Relaxed crystal structures

CoHfSnO6 (P6322), relaxed in r2SCAN+U+rVV10:
{"group": "P6_322", "cell": {"a": 4.941, "c": 9.409}, "sites": [["Co", "2c", "1/3", "2/3", 0.25], ["Hf", "2a", 0, 0, 0], ["Sn", "2d", "1/3", "2/3", 0.75], ["O", "12i", 0.0258, 0.3533, 0.3642]]}

CoHfSnO6 (P42nm), relaxed in r2SCAN+U+rVV10:
{"group": "P4_2nm", "cell": {"a": 4.623, "c": 9.279}, "sites": [["Co", "2a", 0, 0, 0], ["Hf", "2a", 0, 0, 0.3325], ["Sn", "2a", 0, 0, 0.6663], ["O", "4c", 0.2856, 0.2856, -0.0005], ["O", "4c", 0.3142, 0.3142, 0.3452], ["O", "4c", 0.3113, 0.3113, 0.656]]}

CoHfSnO6 (Pna21), relaxed in r2SCAN+U+rVV10:
{"group": "Pna2_1", "cell": {"a": 5.086, "b": 5.458, "c": 13.884}, "sites": [["Co", "4a", 0.272, 0.8925, 0], ["Hf", "4a", 0.7197, 0.0581, 0.1599], ["Sn", "4a", 0.7983, 0.0729, 0.8408], ["O", "4a", 0.3938, 0.1354, 0.0807], ["O", "4a", 0.1335, 0.1193, 0.9172], ["O", "4a", 0.9585, 0.8412, 0.0724], ["O", "4a", 0.5983, 0.8527, 0.9306], ["O", "4a", 0.5234, 0.8469, 0.259], ["O", "4a", 0.9538, 0.8459, 0.7402]]}

CoHfSnO6 (P-1), relaxed in r2SCAN+U+rVV10:
{"group": "P-1", "cell": {"a": 4.729, "b": 5.713, "c": 15.191, "alpha": 88.58, "beta": 89.18, "gamma": 89.95}, "sites": [["Co", "2i", 0.0007, 0.1158, 0.0793], ["Co", "2i", -0.0021, 0.6224, 0.0795], ["Sn", "2i", 0.0012, 0.3538, 0.2469], ["Sn", "2i", 0.4994, 0.8552, 0.2301], ["Hf", "2i", -0.0002, 0.6884, 0.4139], ["Hf", "2i", 0.4972, 0.1753, 0.4124], ["O", "2i", 0.8086, 0.3725, 0.0275], ["O", "2i", 0.8035, 0.8733, 0.0264], ["O", "2i", 0.202, 0.3673, 0.1277], ["O", "2i", 0.2218, 0.8654, 0.1227], ["O", "2i", 0.7709, 0.1106, 0.1799], ["O", "2i", 0.7653, 0.6087, 0.1796], ["O", "2i", 0.2406, 0.6221, 0.2988], ["O", "2i", 0.279, 0.1165, 0.297], ["O", "2i", 0.7822, 0.3984, 0.3586], ["O", "2i", 0.7192, 0.8934, 0.3499], ["O", "2i", 0.2307, 0.3967, 0.4731], ["O", "2i", 0.265, 0.9012, 0.477]]}

CoHfSnO6 (P-1), relaxed in r2SCAN+U+rVV10:
{"group": "P-1", "cell": {"a": 4.721, "b": 5.72, "c": 15.379, "alpha": 96.53, "beta": 89.85, "gamma": 90.06}, "sites": [["Co", "2i", 0.003, 0.1478, 0.0783], ["Co", "2i", 0.0008, 0.6515, 0.0786], ["Hf", "2i", -0.0039, 0.4379, 0.2469], ["Hf", "2i", 0.5, 0.937, 0.229], ["Sn", "2i", 0.005, 0.8234, 0.4117], ["Sn", "2i", 0.5044, 0.3126, 0.4144], ["O", "2i", 0.8064, 0.3824, 0.0265], ["O", "2i", 0.8041, 0.883, 0.0267], ["O", "2i", 0.2046, 0.4234, 0.1263], ["O", "2i", 0.2185, 0.9213, 0.1248], ["O", "2i", 0.771, 0.1777, 0.1774], ["O", "2i", 0.7679, 0.6811, 0.1795], ["O", "2i", 0.2251, 0.7445, 0.2957], ["O", "2i", 0.3051, 0.2453, 0.2945], ["O", "2i", 0.7848, 0.5287, 0.361], ["O", "2i", 0.7226, 0.026, 0.3523], ["O", "2i", 0.2111, 0.1143, 0.47], ["O", "2i", 0.2907, 0.6145, 0.4677]]}

CoHfSnO6 (P-1), relaxed in r2SCAN+U+rVV10:
{"group": "P-1", "cell": {"a": 4.762, "b": 5.706, "c": 30.57, "alpha": 87.91, "beta": 89.72, "gamma": 89.96}, "sites": [["Co", "2i", -0.0028, 0.1199, 0.0393], ["Co", "2i", -0.002, 0.6196, 0.0393], ["Co", "2i", 0.0003, 0.3537, 0.1179], ["Co", "2i", -0.0036, 0.8601, 0.1182], ["Sn", "2i", 0.0029, 0.5861, 0.2014], ["Sn", "2i", 0.5039, 0.0903, 0.1928], ["Sn", "2i", 0.0112, 0.8965, 0.2833], ["Sn", "2i", 0.5063, 0.3838, 0.2836], ["Hf", "2i", 0.0012, 0.2056, 0.3712], ["Hf", "2i", 0.5039, 0.7056, 0.3701], ["Hf", "2i", 0.0024, 0.8334, 0.4567], ["Hf", "2i", 0.4985, 0.3353, 0.4566], ["O", "2i", 0.8033, 0.3741, 0.0132], ["O", "2i", 0.8036, 0.8732, 0.0133], ["O", "2i", 0.1926, 0.3661, 0.0652], ["O", "2i", 0.1905, 0.8655, 0.0656], ["O", "2i", 0.8017, 0.1127, 0.0917], ["O", "2i", 0.8056, 0.6115, 0.0925], ["O", "2i", 0.2, 0.6046, 0.1421], ["O", "2i", 0.2201, 0.1036, 0.1397], ["O", "2i", 0.7773, 0.3443, 0.168], ["O", "2i", 0.7633, 0.8429, 0.168], ["O", "2i", 0.2349, 0.8609, 0.2257], ["O", "2i", 0.2984, 0.3584, 0.225], ["O", "2i", 0.7915, 0.6208, 0.2576], ["O", "2i", 0.725, 0.1202, 0.2533], ["O", "2i", 0.2274, 0.1564, 0.3131], ["O", "2i", 0.2852, 0.655, 0.3121], ["O", "2i", 0.7915, 0.9186, 0.3411], ["O", "2i", 0.7154, 0.4148, 0.3417], ["O", "2i", 0.2363, 0.9204, 0.4009], ["O", "2i", 0.2676, 0.4219, 0.401], ["O", "2i", 0.771, 0.1195, 0.4267], ["O", "2i", 0.7317, 0.6203, 0.4262], ["O", "2i", 0.2274, 0.1102, 0.487], ["O", "2i", 0.2725, 0.6097, 0.4873]]}

CoHfSnO6 (P321), relaxed in r2SCAN+U+rVV10:
{"group": "P321", "cell": {"a": 8.54, "c": 4.667}, "sites": [["Co", "1a", 0, 0, 0], ["Co", "2d", "1/3", "2/3", 0.4989], ["Hf", "3e", 0.3677, 0, 0], ["Sn", "3f", 0.7004, 0, 0.5], ["O", "6g", 0.0932, 0.2104, 0.2176], ["O", "6g", 0.4209, 0.5465, 0.2749], ["O", "6g", 0.7663, 0.5433, 0.2775]]}

HfSnGeO6 (P42nm), no spin, relaxed in r2SCAN+U+rVV10:
{"group": "P4_2nm", "cell": {"a": 4.665, "c": 9.278}, "sites": [["Ge", "2a", 0, 0, 0], ["Hf", "2a", 0, 0, 0.3346], ["Sn", "2a", 0, 0, 0.6668], ["O", "4c", 0.2892, 0.2892, 0.0001], ["O", "4c", 0.3127, 0.3127, 0.3445], ["O", "4c", 0.3108, 0.3108, 0.6553]]}

HfSnGeO6 (P321), no spin, relaxed in r2SCAN+U+rVV10:
{"group": "P321", "cell": {"a": 8.574, "c": 4.7}, "sites": [["Ge", "1a", 0, 0, 0], ["Ge", "2d", "1/3", "2/3", 0.5008], ["Hf", "3e", 0.3704, 0, 0], ["Sn", "3f", 0.7031, 0, 0.5], ["O", "6g", 0.092, 0.2112, 0.2194], ["O", "6g", 0.4198, 0.5441, 0.2737], ["O", "6g", 0.7676, 0.5444, 0.2749]]}

CoHfSnO6 (P-31c), relaxed in r2SCAN+U+rVV10:
{"group": "P-31c", "cell": {"a": 5.032, "c": 8.937}, "sites": [["Hf", "2b", 0, 0, 0], ["Sn", "2c", "1/3", "2/3", 0.25], ["Co", "2d", "2/3", "1/3", 0.25], ["O", "12i", 0.3571, 0.0264, 0.1321]]}

CoHfSnO6 (P212121), relaxed in r2SCAN+U+rVV10:
{"group": "P2_12_12_1", "cell": {"a": 9.835, "b": 8.602, "c": 4.654}, "sites": [["Co", "4a", 0.8752, 0.2528, 0.2498], ["Sn", "4a", 0.856, 0.6029, 0.2527], ["Hf", "4a", 0.3924, 0.5611, 0.2527], ["O", "4a", 0.0316, 0.2587, 0.4736], ["O", "4a", 0.8003, 0.4099, 0.4757], ["O", "4a", 0.7947, 0.0929, 0.4668], ["O", "4a", 0.716, 0.2385, 0.0347], ["O", "4a", 0.9429, 0.4145, 0.0241], ["O", "4a", 0.9615, 0.1038, 0.0227]]}

CoHfSnO6 (P21212), relaxed in r2SCAN+U+rVV10:
{"group": "P2_12_12", "cell": {"a": 4.633, "b": 4.988, "c": 8.543}, "sites": [["Co", "2a", 0, 0, 0.7548], ["Hf", "2a", 0, 0, 0.105], ["Sn", "2b", 0, 0.5, 0.5614], ["O", "4c", 0.2272, 0.3094, 0.7412], ["O", "4c", 0.2178, 0.8393, 0.9116], ["O", "4c", 0.2266, 0.8384, 0.5981]]}

CoHfSnO6 (P21212), relaxed in r2SCAN+U+rVV10:
{"group": "P2_12_12", "cell": {"a": 4.639, "b": 4.816, "c": 17.735}, "sites": [["Co", "2a", 0, 0, 0.1971], ["Co", "2b", 0, 0.5, 0.1214], ["Hf", "2a", 0, 0, 0.7303], ["Hf", "2b", 0, 0.5, 0.9506], ["Sn", "2a", 0, 0, 0.3657], ["Sn", "2a", 0, 0, 0.546], ["O", "4c", 0.2053, 0.1801, 0.6367], ["O", "4c", 0.2056, 0.1841, 0.4553], ["O", "4c", 0.2168, 0.1634, 0.2747], ["O", "4c", 0.2211, 0.1772, 0.1268], ["O", "4c", 0.2185, 0.6592, 0.0435], ["O", "4c", 0.2217, 0.6769, 0.1918]]}
